Relaxed structures: P4/nmm Ta2Se(001) on Fm-3m Au(100)

4 cells of Ta2Se(001) on 5 of Au(100), with [010] along [01-3]; the film is strained by −3.4% and −3.4% in the plane and +4.0% along its normal. The learned potential PET-MAD placed the film on the substrate, for up to three pairs of terminations. DFT then relaxed up to 6 Å on each side of the interface, with the rest of the substrate held and the rest of the film rigid, and the same atoms of each slab alone.

The interface (30 Au, 16 Se and 32 Ta atoms), relaxed in r2SCAN+rVV10:
78
Lattice="2.9074 5.8147 0 -5.8147 2.9074 0 0 0 44.8" pbc="T T F"
Au -1.451 1.448 7.019
Au -4.358 4.355 7.019
Au -1.451 4.355 7.019
Au 1.456 4.355 7.019
Au -1.451 7.262 7.019
Au -2.906 2.9 9.056
Au 0.001 2.9 9.056
Au -2.906 5.807 9.056
Au 0.001 5.807 9.056
Au -2.906 8.715 9.056
Au -1.447 1.457 11.124
Au -4.354 4.364 11.124
Au -1.447 4.364 11.124
Au 1.46 4.364 11.124
Au -1.447 7.271 11.124
Au -5.807 2.914 13.16
Au -2.895 2.908 13.17
Au 0.013 2.918 13.17
Au -2.905 5.816 13.171
Au 0.003 5.826 13.171
Au -1.443 1.461 15.215
Au -4.354 4.366 15.215
Au -1.445 4.368 15.211
Au 1.463 4.371 15.214
Au -1.448 7.277 15.214
Au -5.807 2.915 17.234
Au -2.901 2.933 17.242
Au -0.009 2.914 17.244
Au -2.881 5.826 17.242
Au 0.011 5.805 17.243
Se -0.016 0.026 19.936
Se -2.924 1.48 19.926
Se 1.435 2.933 19.926
Se -1.472 4.388 19.957
Ta -0.746 2.204 21.254
Ta -3.654 3.662 21.255
Ta 0.712 5.112 21.252
Ta -2.196 6.57 21.253
Ta -0.017 0.026 22.938
Ta -2.925 1.48 22.931
Ta 1.436 2.934 22.931
Ta -1.471 4.387 22.934
Ta -0.744 2.207 24.517
Ta -3.651 3.66 24.517
Ta 0.71 5.114 24.517
Ta -2.198 6.568 24.517
Ta -0.017 0.027 26.199
Ta -2.924 1.481 26.199
Ta 1.437 2.935 26.199
Ta -1.471 4.388 26.199
Se -0.742 2.207 27.496
Se -3.65 3.661 27.496
Se 0.711 5.114 27.496
Se -2.196 6.568 27.496
Se -0.018 0.027 30.35
Se -2.925 1.48 30.35
Se 1.436 2.934 30.35
Se -1.471 4.388 30.35
Ta -0.744 2.207 31.646
Ta -3.651 3.661 31.646
Ta 0.71 5.114 31.646
Ta -2.198 6.568 31.646
Ta -0.017 0.026 33.33
Ta -2.924 1.48 33.33
Ta 1.437 2.934 33.33
Ta -1.47 4.388 33.33
Ta -0.742 2.208 34.892
Ta -3.65 3.661 34.892
Ta 0.711 5.115 34.892
Ta -2.196 6.569 34.892
Ta -0.019 0.026 36.552
Ta -2.926 1.479 36.552
Ta 1.435 2.933 36.552
Ta -1.472 4.387 36.552
Se -0.745 2.209 37.831
Se -3.652 3.663 37.831
Se 0.709 5.117 37.831
Se -2.198 6.57 37.831

The strained slab of P4/nmm Ta2Se(001) alone (16 Se and 32 Ta atoms), relaxed in r2SCAN+rVV10:
48
Lattice="2.9074 5.8147 0 -5.8147 2.9074 0 0 0 32" pbc="T T F"
Se -0.014 0.025 7.054
Se -2.921 1.478 7.054
Se 1.44 2.932 7.054
Se -1.468 4.386 7.054
Ta -0.741 2.206 8.359
Ta -3.648 3.659 8.359
Ta 0.713 5.112 8.359
Ta -2.195 6.566 8.359
Ta -0.014 0.024 10.011
Ta -2.921 1.478 10.011
Ta 1.44 2.931 10.011
Ta -1.468 4.385 10.011
Ta -0.741 2.204 11.594
Ta -3.648 3.658 11.594
Ta 0.713 5.112 11.594
Ta -2.194 6.565 11.594
Ta -0.014 0.025 13.277
Ta -2.921 1.478 13.277
Ta 1.44 2.932 13.277
Ta -1.467 4.386 13.277
Se -0.739 2.205 14.574
Se -3.646 3.658 14.574
Se 0.715 5.112 14.574
Se -2.192 6.566 14.574
Se -0.014 0.024 17.428
Se -2.922 1.478 17.428
Se 1.439 2.932 17.428
Se -1.468 4.385 17.428
Ta -0.741 2.204 18.724
Ta -3.648 3.658 18.724
Ta 0.713 5.112 18.724
Ta -2.194 6.565 18.724
Ta -0.013 0.024 20.408
Ta -2.921 1.478 20.408
Ta 1.44 2.931 20.408
Ta -1.467 4.385 20.408
Ta -0.739 2.205 21.97
Ta -3.646 3.659 21.97
Ta 0.715 5.112 21.97
Ta -2.193 6.566 21.97
Ta -0.015 0.023 23.63
Ta -2.923 1.477 23.63
Ta 1.438 2.93 23.63
Ta -1.469 4.384 23.63
Se -0.741 2.207 24.909
Se -3.649 3.66 24.909
Se 0.712 5.114 24.909
Se -2.195 6.568 24.909
